Relaxed crystal structures

ZnBe4S5 (Imm2), relaxed in r2SCAN:
{"group": "Imm2", "cell": {"a": 3.507, "b": 17.598, "c": 4.98}, "sites": [["Zn", "2a", 0, 0, 0.988], ["Be", "4d", 0, 0.3959, -0.0098], ["Be", "4d", 0, 0.203, -0.0141], ["S", "2b", 0, 0.5, 0.7819], ["S", "4d", 0, 0.1084, 0.7285], ["S", "4d", 0, 0.3, 0.7313]]}

ZnBe4S5 (Cm), relaxed in r2SCAN:
{"group": "Cm", "cell": {"a": 11.653, "b": 3.507, "c": 8.62, "beta": 119.26}, "sites": [["Zn", "2a", 0.996, 0, 0.994], ["Be", "2a", 0.1927, 0, 0.7916], ["Be", "2a", 0.3955, 0, 0.5847], ["Be", "2a", 0.6032, 0, 0.4063], ["Be", "2a", 0.8022, 0, 0.1997], ["S", "2a", -0.0068, 0, 0.7248], ["S", "2a", 0.2015, 0, 0.5514], ["S", "2a", 0.4021, 0, 0.3427], ["S", "2a", 0.6133, 0, 0.1708], ["S", "2a", 0.7824, 0, 0.9418]]}

Ag2ZnSiS4 (Pc), relaxed in HSE06:
{"group": "Pn", "cell": {"a": 6.443, "b": 6.597, "c": 7.964, "beta": 90.36}, "sites": [["Ag", "2a", 0, 0.8481, 0], ["Ag", "2a", 0.012, 0.321, 0.2479], ["Zn", "2a", -0.0001, 0.3142, 0.742], ["Si", "2a", 0.4974, 0.1842, -0.0044], ["S", "2a", 0.3963, 0.876, 0.0077], ["S", "2a", 0.8279, 0.1998, 0.982], ["S", "2a", 0.4025, 0.3398, 0.2178], ["S", "2a", 0.3654, 0.3145, 0.7747]]}

ZnBe4S5 (Cmc21), relaxed in HSE06:
{"group": "Cmc2_1", "cell": {"a": 17.578, "b": 6.061, "c": 5.754}, "sites": [["Zn", "4a", 0, 0.3269, 0], ["Be", "8b", 0.2035, 0.333, -0.0039], ["Be", "8b", 0.3951, 0.3379, -0.0006], ["S", "4a", 0, 0.3021, 0.4007], ["S", "8b", 0.1998, 0.3378, 0.3684], ["S", "8b", 0.39, 0.3414, 0.3653]]}
